Relaxed structures from a DFT study of interstitial H near the interface of amorphous SiO2 on amorphous InGaZnO4 (model 2)

They can include metastable forms and reference structures, such as a clean host or a free molecule. Learned potentials proposed many of the starting structures, and made any amorphous part.

A periodic cell (Ga20HIn20O150Si35Zn20, charge -1), relaxed in r2SCAN:
246
Lattice="11 0 0 0 11 0 0 0 26.7144" pbc="T T T"
In 8.401 5.81 0.083
In 10.996 9.064 0.054
Zn 9.018 1.186 0.247
O 6.987 1.47 0.174
O 3.524 9.077 0.157
O 7.239 3.981 0.533
Zn 10.725 3.537 0.614
O 6.706 6.937 0.722
O 6.819 9.521 0.888
O 9.752 10.572 0.987
Zn 5.921 0.207 1.066
Ga 2.542 10.547 1.12
Zn 2.656 7.589 1.246
O 9.722 7.832 1.254
O 3.959 6.26 1.654
O 4.218 0.099 1.8
O 9.528 2.439 1.779
Zn 2.357 2.561 1.754
O 1.425 9.204 1.805
O 1.022 4.09 1.999
O 9.079 5.353 2.07
O 1.618 0.87 2.164
Zn 10.711 6.597 2.32
In 8.503 9.263 2.262
Zn 10.567 0.757 2.452
In 7.887 3.472 2.591
In 5.712 6.694 2.571
O 3.575 3.369 2.918
O 1.496 6.865 2.912
In 2.846 5.271 3.171
O 6.588 2.035 3.347
O 7.463 7.686 3.415
Ga 4.547 10.319 3.479
O 8.928 10.865 3.529
O 6.748 5.11 3.628
Ga 1.637 8.635 3.636
O 3.547 8.794 3.652
O 6.357 10.252 3.715
In 0.05 3.655 3.782
Ga 8.479 6.023 3.811
Zn 4.809 2.439 4.035
O 0.138 1.686 4.225
Zn 1.896 0.884 4.329
O 10.06 6.812 4.328
Ga 7.348 0.716 4.437
O 9.138 4.125 4.391
O 4.446 6.308 4.377
O 3.846 0.672 4.521
O 0.898 10.066 4.606
O 1.554 4.676 5.022
Zn 10.061 0.156 5.147
Zn 6.887 8.729 5.07
Ga 5.719 5.21 5.338
Ga 3.731 7.759 5.431
O 1.826 7.842 5.468
O 8.619 1.428 5.636
O 4.548 3.705 5.573
O 5.038 9.065 5.917
In 0.257 6.423 5.989
Ga 2.752 3.675 6.14
O 6.693 6.809 6.072
O 8.281 9.643 6.062
O 6.167 1.012 6.221
O 2.282 1.877 6.259
In 9.02 3.323 6.434
O 7.023 4.293 6.409
In 4.316 0.082 6.537
Ga 1.046 9.557 6.461
O 10.967 0.067 6.909
O 9.538 5.399 7.016
O 4.08 6.681 6.969
Zn 6.153 2.741 7.249
O 2.688 9.87 7.217
Zn 7.866 0.447 7.29
Ga 7.747 5.893 7.313
O 10.791 8.337 7.287
Ga 0.837 1.588 7.447
O 10.856 3.148 7.496
Zn 5.606 7.828 7.465
Ga 8.988 8.869 7.545
O 2.856 4.146 7.903
O 1.23 6.211 7.863
O 8.033 2.302 8.14
Ga 3.054 6.003 8.316
O 8.152 7.47 8.401
O 4.371 0.619 8.595
Zn 10.97 4.784 8.574
O 8.322 10.157 8.753
Zn 3.319 2.531 8.891
O 5.407 3.068 8.988
O 7.183 5.271 9.018
O 5.355 8.792 9.028
O 1.661 1.467 9.081
Ga 0.638 7.742 9.08
In 3.417 9.717 9.176
O 2.551 7.665 9.557
O 10.505 6.402 9.734
O 0.549 9.58 9.666
O 4.223 5.775 9.785
Ga 8.592 2.591 9.86
Ga 5.673 4.646 9.901
Ga 8.686 6.023 9.888
Zn 9.809 10.472 9.998
O 9.965 1.403 10.118
In 6.973 8.91 10.291
In 5.314 1.347 10.373
O 9.236 4.237 10.447
Ga 0.679 1.879 10.56
O 3.715 2.603 10.861
O 1.01 3.665 10.987
O 7.312 2.019 11.116
Ga 3.675 7.032 11.142
O 3.244 10.478 11.067
O 7.983 7.098 11.211
H 10.975 8.364 11.334
O 5.932 10.584 11.315
O 8.605 9.742 11.505
Ga 2.726 3.823 11.714
O 5.994 4.712 11.718
In 1.349 9.832 11.717
O 5.306 7.836 11.843
Zn 10.511 4.567 11.958
O 0.827 0.9 12.115
O 3.036 5.594 12.234
O 2.681 8.163 12.339
In 9.623 7.955 12.418
In 7.498 0.291 12.51
Zn 6.997 3.349 12.64
In 4.302 9.663 12.718
In 6.691 6.389 12.765
O 10.726 6.198 12.877
Zn 1.357 7.04 13.258
O 6.215 1.855 13.549
O 2.624 3.356 13.497
O 8.08 4.687 13.614
O 0.375 8.928 13.621
O 10.32 3.331 13.674
O 8.93 0.552 13.894
In 0.974 1.995 13.87
O 8.13 7.579 13.891
O 2.485 10.478 13.862
O 5.623 10.468 14.129
In 3.438 5.096 14.271
O 5.289 6.222 14.421
Si 9.179 4.009 14.627
Si 1.232 9.864 14.638
Si 5.625 0.963 14.772
O 0.189 0.067 15.057
O 2.172 6.541 15.141
Si 9.548 10.907 15.199
O 4.174 1.496 15.263
Si 8.182 8.061 15.438
O 8.288 2.964 15.505
O 9.056 9.4 15.472
O 1.639 2.414 15.736
Si 5.336 7.209 15.739
O 4.077 8.219 15.695
O 9.89 4.916 15.803
O 6.622 8.142 15.878
O 1.577 9.024 15.979
O 6.598 1.053 16.084
Si 3.167 2.395 16.126
Si 2.573 7.774 16.139
O 3.884 3.972 16.159
O 9.194 0.719 16.546
Si 7.976 1.772 16.536
O 8.838 7.113 16.546
O 5.159 6.169 16.973
Si 9.416 5.734 17.117
Si 4.668 4.707 17.437
O 3.182 1.961 17.676
O 2.62 7.427 17.705
O 5.915 3.832 17.898
O 8.275 4.955 17.959
O 7.938 2.315 18.06
O 10.569 6.117 18.192
O 0.755 0.767 18.398
Si 7.398 3.743 18.552
O 3.647 4.828 18.66
Si 2.022 1.762 18.771
O 1.39 3.171 19.257
Si 2.593 7.885 19.252
O 9.868 9.758 19.257
O 3.019 9.423 19.495
Si 10.861 0.035 19.55
Si 10.864 6.528 19.737
O 1.121 7.535 19.797
O 2.892 1.067 19.956
O 3.629 7.007 20.11
O 7.377 3.798 20.164
Si 3.812 5.414 20.168
O 9.939 1.124 20.344
O 9.685 7.409 20.447
O 0.16 5.141 20.544
Si 2.564 10.597 20.528
Si 9.291 8.976 20.606
O 0.966 10.486 20.617
Si 1.274 3.96 20.666
O 5.286 5.213 20.718
O 2.688 4.666 21.047
O 7.696 9.046 20.962
Si 6.508 4.42 21.382
Si 9.398 0.585 21.784
O 0.988 2.827 21.781
O 9.823 9.972 21.833
O 7.774 0.541 21.869
O 3.189 10.509 21.986
O 7.358 5.459 22.246
Si 7.237 10.021 22.211
O 5.865 3.238 22.27
O 5.644 9.892 22.31
O 10.031 1.512 22.941
Si 4.397 10.62 23.028
Si 0.457 2.257 23.187
O 8.805 7.423 23.348
O 4.879 1.107 23.414
O 9.638 5.014 23.389
Si 8.27 5.891 23.51
Si 5.306 2.638 23.64
O 7.842 9.752 23.699
O 1.376 1.215 24.037
O 3.952 3.378 24.195
O 0.474 3.491 24.212
O 0.958 6.018 24.278
Si 8.871 8.683 24.369
O 3.87 9.918 24.37
Si 10.789 4.91 24.493
O 6.464 2.834 24.767
O 3.23 7.359 24.823
O 10.312 9.184 24.82
O 7.567 5.645 24.912
Si 2.061 6.391 25.405
O 5.587 8.364 25.447
Si 4 8.68 25.388
Si 1.205 1.282 25.666
Si 3.461 3.536 25.73
O 8.159 8.2 25.77
O 2.749 4.971 25.924
O 10.236 4.926 26.036
O 10.784 1.855 26.191
O 2.381 2.373 26.25
O 1.533 10.823 26.269
Si 6.37 2.926 26.39
Si 6.745 8.288 26.541
O 1.298 7.174 26.593
O 4.762 3.193 26.675

A periodic cell (Ga20HIn20O150Si35Zn20, charge -1), relaxed in r2SCAN:
246
Lattice="11 0 0 0 11 0 0 0 26.7144" pbc="T T T"
In 8.396 5.807 0.104
In 10.987 9.047 0.066
O 3.512 9.062 0.128
Zn 9.018 1.173 0.244
O 6.981 1.468 0.158
O 7.234 3.971 0.542
Zn 10.718 3.531 0.629
O 6.692 6.931 0.727
O 6.804 9.509 0.897
Zn 5.91 0.2 1.022
O 9.742 10.559 0.994
Ga 2.545 10.525 1.101
Zn 2.663 7.568 1.23
O 9.719 7.823 1.285
Zn 2.343 2.554 1.748
O 3.963 6.248 1.671
O 4.229 0.046 1.79
O 9.528 2.417 1.782
O 1.439 9.181 1.799
O 1.012 4.07 2.026
O 9.077 5.341 2.089
O 1.625 0.848 2.15
In 8.485 9.257 2.276
Zn 10.699 6.581 2.357
Zn 10.561 0.745 2.459
In 7.9 3.456 2.599
In 5.723 6.671 2.586
O 3.555 3.343 2.938
O 1.496 6.842 2.912
In 2.846 5.255 3.182
O 6.608 2.017 3.364
O 7.475 7.659 3.436
Ga 4.582 10.269 3.465
O 8.936 10.86 3.539
O 6.759 5.088 3.642
Ga 1.635 8.591 3.627
O 3.544 8.763 3.674
O 6.388 10.223 3.732
In 0.069 3.621 3.828
Ga 8.496 5.998 3.845
Zn 4.824 2.419 4.016
O 0.176 1.641 4.243
Zn 1.93 0.823 4.254
O 9.147 4.09 4.4
O 4.453 6.281 4.391
O 10.08 6.77 4.387
O 3.88 0.64 4.476
Ga 7.361 0.707 4.471
O 0.928 10.02 4.593
O 1.566 4.659 5.046
Zn 6.914 8.708 5.097
Zn 10.064 0.095 5.153
Ga 5.739 5.179 5.341
Ga 3.737 7.745 5.426
O 1.808 7.786 5.518
O 4.566 3.681 5.571
O 8.654 1.403 5.675
O 5.046 9.052 5.919
Ga 2.779 3.635 6.098
In 0.21 6.376 6.125
O 6.684 6.777 6.097
O 8.35 9.589 6.059
O 6.204 0.995 6.229
O 2.406 1.812 6.245
O 7.03 4.265 6.418
Ga 1.097 9.476 6.441
In 4.321 0.107 6.505
In 9.058 3.319 6.462
O 10.988 10.962 6.894
O 9.528 5.368 7.038
O 4.049 6.685 6.974
O 2.705 9.89 7.224
Zn 7.907 0.467 7.327
Ga 0.914 1.459 7.342
Zn 6.199 2.716 7.295
O 10.981 3.045 7.304
Ga 7.749 5.852 7.337
O 10.857 8.332 7.413
Zn 5.613 7.805 7.456
Ga 9.034 8.858 7.571
O 2.765 4.156 7.873
O 1.131 6.165 8.097
O 8.084 2.348 8.182
Ga 3.031 6.07 8.336
O 8.189 7.444 8.391
O 4.438 0.636 8.568
Zn 0.724 4.303 8.567
Zn 3.347 2.506 8.844
O 8.372 10.169 8.751
O 1.683 1.371 9.007
O 5.394 3.093 8.99
O 5.415 8.779 9.016
O 7.231 5.245 9.061
Ga 0.648 7.82 9.211
In 3.526 9.741 9.154
O 2.581 7.759 9.503
O 4.22 5.807 9.76
Ga 8.589 2.734 9.914
Ga 5.676 4.666 9.915
Ga 8.754 6.103 9.888
O 0.494 9.585 10.001
Zn 9.816 10.586 10.019
O 9.963 1.516 10.14
O 10.341 7.061 10.23
In 7.028 8.929 10.28
In 5.252 1.343 10.446
Ga 0.708 1.988 10.432
O 1.147 3.81 10.413
O 9.3 4.368 10.524
O 3.655 2.634 10.791
O 3.462 10.592 11.039
O 7.298 2.108 11.136
Ga 3.69 7.069 11.116
O 7.89 7.13 11.193
O 6.057 10.595 11.299
O 8.705 9.747 11.486
Ga 2.658 3.86 11.675
O 5.91 4.762 11.745
In 1.536 10.148 11.729
O 5.286 7.851 11.848
O 0.968 1.181 12.055
Zn 10.508 4.607 12.073
O 2.937 5.664 12.181
O 2.663 8.244 12.24
In 9.655 7.983 12.257
In 7.571 0.349 12.483
Zn 6.849 3.377 12.697
H 0.993 3.985 12.673
In 4.357 9.621 12.733
In 6.718 6.43 12.787
O 10.72 6.33 12.896
Zn 1.469 6.951 13.111
O 0.251 9.153 13.24
O 3.095 3.283 13.417
O 6.21 1.804 13.568
O 10.018 3.27 13.721
O 7.897 4.744 13.706
In 0.97 2.37 13.762
O 2.442 10.455 13.776
O 8.902 0.551 13.929
O 8.153 7.664 13.864
In 3.615 5.073 14.182
O 5.596 10.427 14.154
O 5.319 6.306 14.412
Si 1.114 9.864 14.458
Si 8.977 4.017 14.703
Si 5.605 0.916 14.793
O 2.25 6.443 15.029
O 0.177 0.051 15.061
Si 9.548 10.935 15.231
O 4.158 1.445 15.293
Si 8.165 8.104 15.422
O 9.063 9.427 15.549
O 1.659 2.576 15.625
O 8.059 3.033 15.614
O 4.019 8.256 15.648
Si 5.313 7.285 15.734
O 1.4 8.832 15.669
O 9.799 4.902 15.821
O 6.596 8.22 15.856
Si 2.513 7.724 16.002
O 6.571 0.968 16.115
Si 3.173 2.441 16.067
O 3.955 3.975 16.134
O 9.195 0.808 16.544
O 8.736 7.097 16.538
Si 7.899 1.762 16.589
O 5.125 6.227 16.956
Si 9.367 5.751 17.13
Si 4.676 4.744 17.414
O 3.098 2.001 17.614
O 2.5 7.489 17.596
O 5.924 3.899 17.915
O 8.305 4.938 18.039
O 7.859 2.279 18.126
O 10.546 6.178 18.162
O 0.713 0.807 18.381
Si 7.384 3.742 18.593
O 3.632 4.835 18.625
Si 1.985 1.799 18.744
Si 2.557 7.916 19.152
O 1.361 3.201 19.257
O 9.846 9.794 19.252
O 2.974 9.457 19.409
Si 10.838 0.071 19.542
Si 10.845 6.558 19.713
O 1.121 7.542 19.773
O 2.877 1.094 19.907
O 3.64 7.053 19.971
Si 3.793 5.461 20.116
O 7.337 3.801 20.204
O 9.923 1.155 20.351
O 9.681 7.443 20.439
O 0.116 5.165 20.521
Si 2.554 10.618 20.471
Si 9.285 9.006 20.601
O 0.956 10.521 20.595
Si 1.25 4.006 20.655
O 5.25 5.255 20.719
O 2.652 4.752 21.008
O 7.694 9.07 20.968
Si 6.454 4.443 21.396
Si 9.396 0.608 21.791
O 0.996 2.882 21.792
O 9.823 9.996 21.831
O 7.773 0.561 21.896
O 3.205 10.512 21.92
Si 7.241 10.036 22.224
O 5.794 3.26 22.271
O 7.309 5.464 22.28
O 5.65 9.901 22.317
O 10.043 1.532 22.942
Si 4.38 10.617 23.001
Si 0.466 2.28 23.186
O 4.845 1.104 23.418
O 9.608 5.003 23.409
O 8.787 7.414 23.362
Si 8.242 5.886 23.53
Si 5.268 2.638 23.642
O 7.847 9.754 23.709
O 1.384 1.233 24.035
O 3.917 3.372 24.209
O 0.466 3.497 24.233
O 0.935 6.018 24.281
O 3.839 9.888 24.325
Si 8.866 8.676 24.379
Si 10.768 4.91 24.506
O 6.435 2.838 24.762
O 3.228 7.333 24.812
O 10.31 9.167 24.831
O 7.55 5.647 24.939
Si 2.047 6.383 25.4
O 5.582 8.368 25.438
Si 3.991 8.665 25.36
Si 1.198 1.279 25.664
Si 3.444 3.534 25.744
O 8.154 8.201 25.785
O 2.728 4.967 25.939
O 10.227 4.925 26.054
O 10.778 1.848 26.194
O 2.37 2.368 26.27
O 1.526 10.817 26.261
Si 6.361 2.929 26.387
Si 6.732 8.28 26.543
O 1.294 7.171 26.59
O 4.752 3.195 26.684

A periodic cell (Ga20HIn20O150Si35Zn20, net moment 1 μB), relaxed in r2SCAN:
246
Lattice="11 0 0 0 11 0 0 0 26.7144" pbc="T T T"
In 10.993 9.027 0.042
O 6.983 1.454 0.133
In 8.418 5.805 0.092
O 3.522 9.044 0.147
Zn 9.021 1.145 0.213
O 7.244 3.962 0.52
Zn 10.718 3.505 0.609
O 6.716 6.92 0.733
O 6.79 9.494 0.891
Zn 5.894 0.186 0.976
O 9.742 10.53 0.971
Ga 2.539 10.517 1.093
Zn 2.657 7.557 1.232
O 9.722 7.778 1.247
Zn 2.347 2.547 1.715
O 3.953 6.234 1.672
O 4.222 0.054 1.778
O 9.523 2.391 1.764
O 1.429 9.174 1.796
O 1.01 4.068 2.008
O 1.614 0.846 2.141
O 9.074 5.318 2.083
In 8.49 9.209 2.237
Zn 10.705 6.549 2.336
Zn 10.554 0.722 2.428
In 7.882 3.432 2.557
In 5.713 6.661 2.575
O 3.533 3.322 2.948
O 1.484 6.835 2.932
In 2.834 5.238 3.171
O 6.592 1.99 3.336
O 7.462 7.638 3.442
Ga 4.551 10.264 3.445
O 8.933 10.795 3.515
O 6.738 5.064 3.632
Ga 1.621 8.597 3.621
O 3.526 8.755 3.686
O 6.349 10.177 3.746
In 0.059 3.61 3.8
Ga 8.48 5.979 3.816
Zn 4.81 2.391 4.009
Zn 1.907 0.832 4.239
O 0.145 1.631 4.236
Ga 7.356 0.648 4.383
O 9.123 4.061 4.37
O 4.427 6.258 4.406
O 10.057 6.746 4.385
O 3.844 0.626 4.474
O 0.905 10.017 4.608
Zn 10.079 0.078 5.13
O 1.544 4.653 5.07
Zn 6.874 8.674 5.099
Ga 5.718 5.143 5.315
Ga 3.714 7.716 5.437
O 1.794 7.796 5.531
O 8.602 1.305 5.622
O 4.562 3.641 5.59
O 5.016 9.014 5.955
Ga 2.763 3.629 6.13
In 0.265 6.356 6.053
O 6.632 6.731 6.128
O 8.289 9.554 6.103
O 6.15 0.967 6.233
O 2.359 1.809 6.272
In 8.963 3.217 6.341
O 7.016 4.226 6.418
In 4.279 0.077 6.496
Ga 1.081 9.487 6.457
O 10.968 10.971 6.924
O 9.518 5.326 7.045
O 3.957 6.679 7.028
Zn 7.826 0.363 7.267
Zn 6.119 2.679 7.254
O 10.834 3.01 7.308
Ga 7.709 5.796 7.329
O 2.675 9.892 7.267
Ga 0.866 1.498 7.366
O 10.866 8.313 7.437
Zn 5.549 7.761 7.476
Ga 9.043 8.827 7.574
O 2.804 4.114 7.903
O 8.04 2.257 8.121
O 1.038 6.073 8.194
Zn 10.787 4.571 8.418
Ga 2.963 5.954 8.363
O 8.204 7.388 8.373
O 4.409 0.618 8.582
Zn 3.371 2.488 8.831
O 8.364 10.116 8.786
O 1.644 1.518 9.047
O 5.405 3.07 9.008
O 7.242 5.202 9.095
O 5.41 8.714 9.063
Ga 0.655 7.817 9.219
In 3.536 9.694 9.164
O 2.567 7.712 9.553
Ga 8.611 2.685 9.794
O 4.153 5.718 9.834
Ga 8.73 6.187 9.834
Ga 5.676 4.651 9.918
O 0.519 9.589 10.019
Zn 9.831 10.556 10.007
O 9.971 1.5 10.19
H 1.182 4.383 10.249
O 9.565 4.366 10.159
O 10.332 7.087 10.261
In 7.045 8.939 10.288
In 5.325 1.316 10.387
Ga 0.709 1.93 10.52
O 3.678 2.538 10.846
O 1.151 3.8 11.027
O 7.374 2.147 11.1
Ga 3.7 7.073 11.141
O 3.486 10.557 11.056
O 7.882 7.106 11.203
O 6.104 10.604 11.322
O 8.745 9.735 11.531
In 1.573 10.084 11.749
Ga 3.025 3.877 11.785
O 5.88 4.711 11.774
O 5.303 7.848 11.878
Zn 10.394 4.666 12.025
O 0.961 1.114 12.112
O 3.047 5.665 12.293
In 9.66 7.953 12.272
O 2.704 8.242 12.298
In 7.646 0.386 12.449
Zn 6.948 3.373 12.67
In 4.422 9.647 12.746
In 6.679 6.41 12.783
O 10.779 6.301 12.876
Zn 1.466 7.038 13.197
O 0.32 9.057 13.332
O 6.208 1.832 13.507
O 2.735 3.381 13.517
O 8.171 4.708 13.481
O 10.396 3.436 13.659
O 2.456 10.504 13.804
O 9.004 0.736 13.859
In 1.035 2.082 13.919
O 8.162 7.576 13.856
O 5.624 10.466 14.202
In 3.491 5.113 14.35
O 5.327 6.228 14.46
Si 1.161 9.863 14.502
Si 9.207 4.076 14.602
Si 5.64 0.979 14.775
O 0.193 0.084 15.007
O 2.17 6.524 15.12
Si 9.549 10.999 15.153
O 4.189 1.522 15.272
O 8.993 9.507 15.346
O 8.288 3.04 15.443
Si 8.191 8.118 15.38
O 4.054 8.238 15.649
O 1.676 2.482 15.772
O 9.874 5.006 15.771
Si 5.337 7.252 15.754
O 1.47 8.946 15.788
O 6.635 8.168 15.857
O 6.628 1.133 16.069
Si 2.544 7.788 16.088
Si 3.206 2.415 16.17
O 3.919 3.988 16.197
O 9.223 0.809 16.505
Si 8.002 1.862 16.512
O 8.911 7.242 16.512
O 5.124 6.232 16.999
Si 9.423 5.837 17.094
Si 4.676 4.756 17.472
O 3.206 1.955 17.705
O 2.571 7.525 17.666
O 5.933 3.894 17.912
O 8.249 5.079 17.912
O 7.997 2.433 18.021
O 10.582 6.162 18.174
O 0.771 0.791 18.413
Si 7.426 3.843 18.544
O 3.635 4.853 18.674
Si 2.038 1.782 18.803
Si 2.586 7.93 19.233
O 9.881 9.78 19.249
O 1.413 3.2 19.263
O 3.004 9.466 19.485
Si 10.866 0.059 19.561
Si 10.865 6.553 19.731
O 1.132 7.547 19.8
O 2.897 1.095 19.997
O 3.648 7.051 20.057
O 7.408 3.883 20.152
Si 3.804 5.458 20.177
O 9.929 1.144 20.34
O 9.685 7.431 20.432
O 0.14 5.156 20.524
Si 2.561 10.618 20.55
Si 9.291 8.998 20.594
O 0.963 10.516 20.636
Si 1.27 3.993 20.669
O 5.276 5.241 20.722
O 7.697 9.062 20.945
O 2.667 4.733 21.056
Si 6.506 4.451 21.379
Si 9.39 0.601 21.782
O 0.987 2.856 21.78
O 9.819 9.989 21.825
O 7.767 0.552 21.87
O 3.186 10.494 22.003
O 5.871 3.241 22.236
Si 7.237 10.026 22.203
O 7.336 5.481 22.269
O 5.646 9.887 22.3
O 10.031 1.524 22.936
Si 4.408 10.617 23.029
Si 0.459 2.264 23.18
O 4.892 1.108 23.396
O 9.62 4.998 23.4
O 8.811 7.42 23.354
Si 8.264 5.894 23.525
Si 5.314 2.642 23.61
O 7.841 9.751 23.69
O 1.382 1.213 24.018
O 3.955 3.374 24.17
O 0.475 3.485 24.22
O 0.94 6.011 24.27
Si 8.868 8.685 24.368
O 3.899 9.924 24.384
Si 10.779 4.898 24.496
O 6.471 2.848 24.738
O 3.211 7.358 24.792
O 10.31 9.184 24.816
O 7.566 5.657 24.932
Si 2.055 6.38 25.384
O 5.578 8.315 25.441
Si 3.999 8.659 25.373
Si 1.21 1.266 25.646
Si 3.465 3.529 25.704
O 8.155 8.213 25.774
O 2.754 4.965 25.902
O 10.24 4.909 26.045
O 10.789 1.828 26.183
O 2.384 2.364 26.237
O 1.541 10.805 26.247
Si 6.375 2.92 26.36
Si 6.735 8.262 26.536
O 1.3 7.152 26.586
O 4.765 3.184 26.652

A periodic cell (Ga20HIn20O150Si35Zn20, charge -1), relaxed in r2SCAN:
246
Lattice="11 0 0 0 11 0 0 0 26.7144" pbc="T T T"
In 0.031 9.024 0.048
In 8.437 5.867 0.124
O 3.518 9.04 0.141
Zn 9.052 1.137 0.233
O 7.043 1.483 0.154
O 7.257 4.001 0.518
Zn 10.733 3.516 0.596
O 6.727 6.999 0.738
O 6.842 9.587 0.931
O 9.785 10.521 0.992
Ga 2.587 10.509 1.102
Zn 2.678 7.549 1.238
O 9.737 7.749 1.219
Zn 6.077 0.359 1.352
Zn 2.37 2.518 1.725
O 3.973 6.219 1.653
O 4.266 0.027 1.802
O 9.561 2.4 1.784
O 1.454 9.162 1.798
O 1.044 4.041 1.986
O 1.643 0.823 2.147
O 9.097 5.306 2.097
In 8.523 9.186 2.254
Zn 10.583 0.697 2.444
Zn 10.709 6.54 2.354
In 7.892 3.42 2.553
In 5.731 6.644 2.57
O 3.605 3.31 2.889
O 1.497 6.808 2.919
In 2.853 5.206 3.143
O 6.593 1.858 3.179
O 7.495 7.612 3.439
Ga 4.551 10.215 3.461
O 8.934 10.778 3.538
O 6.751 5.025 3.612
Ga 1.632 8.563 3.625
O 3.54 8.703 3.67
O 6.36 10.159 3.744
In 0.037 3.577 3.751
Ga 8.495 5.949 3.845
Zn 4.833 2.34 3.967
O 0.153 1.607 4.223
Zn 1.91 0.796 4.264
Ga 7.358 0.637 4.427
O 9.131 4.052 4.403
O 4.455 6.22 4.384
O 10.074 6.738 4.4
O 3.856 0.599 4.473
O 0.912 9.987 4.6
O 1.575 4.583 5.017
Zn 10.076 0.081 5.143
Zn 6.919 8.659 5.098
Ga 5.741 5.119 5.313
Ga 3.739 7.678 5.421
O 1.819 7.765 5.522
O 8.627 1.351 5.625
O 4.601 3.578 5.551
O 5.032 8.988 5.934
In 0.305 6.26 6.029
Ga 2.787 3.536 6.058
O 6.71 6.742 6.075
O 8.299 9.57 6.143
O 6.175 0.953 6.174
O 2.322 1.744 6.253
In 9.05 3.233 6.439
O 7.05 4.226 6.404
Ga 1.096 9.464 6.443
In 4.308 0.044 6.482
O 10.966 10.948 6.915
O 4.074 6.602 6.975
O 9.587 5.281 7.134
Zn 6.13 2.681 7.236
Zn 7.841 0.365 7.279
Ga 7.774 5.812 7.286
O 2.688 9.873 7.253
Ga 0.861 1.461 7.415
O 10.876 3.008 7.52
Zn 5.61 7.742 7.456
O 10.894 8.341 7.494
Ga 9.062 8.842 7.62
O 2.847 4.005 7.831
O 1.224 6.104 8.01
O 8.005 2.227 8.13
Ga 3.054 5.818 8.243
O 8.289 7.363 8.393
O 4.428 0.629 8.555
Zn 0.05 4.589 8.674
Zn 3.305 2.408 8.827
O 8.329 10.098 8.833
O 5.409 3.054 8.993
O 7.076 5.317 9.006
O 5.412 8.721 9.022
O 1.632 1.306 9.095
Ga 0.71 7.746 9.138
In 3.566 9.735 9.155
O 2.539 7.853 9.615
Ga 8.519 2.594 9.839
O 4.1 5.743 9.79
Ga 8.607 6.041 9.832
Ga 5.598 4.641 9.892
O 10.54 6.439 9.887
Zn 9.715 10.534 10.146
O 9.917 1.437 10.16
In 6.982 8.945 10.319
In 5.247 1.371 10.414
O 9.206 4.269 10.372
O 0.085 9.123 10.444
Ga 0.647 1.944 10.491
O 3.623 2.669 10.799
O 0.925 3.781 10.803
H 10.788 6.396 10.891
O 3.385 10.608 11.043
O 7.28 2.069 11.15
Ga 3.671 7.108 11.099
O 8.042 7.151 11.199
O 5.972 10.613 11.334
Ga 2.645 3.937 11.6
O 5.935 4.773 11.715
O 8.567 9.798 11.661
In 1.515 10.038 11.738
O 5.336 7.853 11.814
Zn 10.38 4.467 11.994
O 0.826 1.037 12.083
O 2.927 5.705 12.201
O 2.751 8.287 12.346
O 10.824 6.373 12.365
In 9.633 8.134 12.366
In 7.456 0.384 12.58
Zn 6.94 3.407 12.62
In 6.724 6.428 12.741
In 4.4 9.688 12.707
Zn 1.453 7.038 13.145
O 2.566 3.425 13.385
O 0.326 8.964 13.451
O 6.154 1.959 13.592
O 8.111 4.703 13.56
O 10.361 3.443 13.706
O 2.383 10.559 13.819
O 8.906 0.736 13.93
In 1.012 2.033 13.868
O 8.224 7.517 13.9
In 3.473 5.085 14.208
O 5.645 10.551 14.161
O 5.297 6.229 14.388
Si 9.166 4.071 14.643
Si 1.14 9.873 14.558
Si 5.595 1.046 14.807
O 0.129 0.068 15.041
O 2.141 6.525 15.055
Si 9.491 10.991 15.196
O 4.117 1.518 15.272
Si 8.167 8.098 15.41
O 8.969 9.482 15.368
O 8.312 3.036 15.545
O 4.031 8.225 15.622
O 1.629 2.501 15.729
Si 5.306 7.231 15.691
O 9.843 5.063 15.764
O 6.592 8.17 15.794
O 1.487 8.972 15.848
O 6.561 1.171 16.122
Si 2.526 7.763 16.057
Si 3.147 2.445 16.151
O 3.888 4 16.156
O 9.15 0.753 16.574
Si 7.964 1.844 16.572
O 8.826 7.248 16.599
O 5.132 6.219 16.948
Si 9.397 5.84 17.119
Si 4.667 4.752 17.427
O 2.569 7.464 17.634
O 3.165 1.998 17.689
O 5.929 3.897 17.884
O 8.265 5.039 17.946
O 7.954 2.396 18.089
O 10.575 6.17 18.178
O 0.754 0.801 18.398
Si 7.401 3.828 18.564
O 3.654 4.85 18.657
Si 2.015 1.795 18.794
Si 2.589 7.918 19.189
O 9.87 9.788 19.246
O 1.389 3.206 19.271
O 3.004 9.461 19.424
Si 10.865 0.06 19.551
Si 10.869 6.562 19.732
O 1.139 7.551 19.78
O 2.892 1.093 19.964
O 3.654 7.056 20.026
O 7.378 3.893 20.169
Si 3.811 5.463 20.158
O 9.949 1.155 20.341
O 9.697 7.443 20.441
O 0.14 5.169 20.532
Si 2.573 10.606 20.505
Si 9.297 9.008 20.6
O 0.975 10.499 20.604
Si 1.267 4.004 20.676
O 5.269 5.261 20.747
O 2.669 4.745 21.036
O 7.707 9.07 20.958
Si 6.496 4.466 21.406
O 7.776 0.566 21.849
Si 9.401 0.614 21.779
O 0.997 2.872 21.794
O 9.836 10.004 21.819
O 3.22 10.482 21.948
O 5.865 3.247 22.248
Si 7.253 10.043 22.213
O 7.337 5.487 22.295
O 5.666 9.882 22.319
O 10.037 1.536 22.934
Si 4.407 10.61 23.017
Si 0.464 2.275 23.193
O 4.888 1.103 23.383
O 9.643 5.054 23.402
O 8.788 7.46 23.36
Si 8.272 5.925 23.544
Si 5.323 2.632 23.624
O 7.882 9.806 23.693
O 1.389 1.223 24.021
O 3.969 3.367 24.181
O 0.46 3.495 24.228
O 0.986 6.008 24.265
O 3.857 9.907 24.347
Si 8.882 8.72 24.382
Si 10.797 4.926 24.505
O 6.491 2.834 24.739
O 3.276 7.338 24.804
O 10.341 9.183 24.816
O 7.592 5.688 24.956
Si 2.099 6.376 25.386
Si 4.018 8.676 25.375
O 5.612 8.417 25.454
Si 1.232 1.263 25.655
Si 3.491 3.521 25.721
O 8.165 8.283 25.79
O 2.779 4.956 25.909
O 10.254 4.938 26.048
O 10.808 1.826 26.184
O 2.407 2.358 26.235
O 1.567 10.806 26.254
Si 6.412 2.928 26.367
O 1.331 7.155 26.572
Si 6.753 8.367 26.571
O 4.798 3.179 26.654
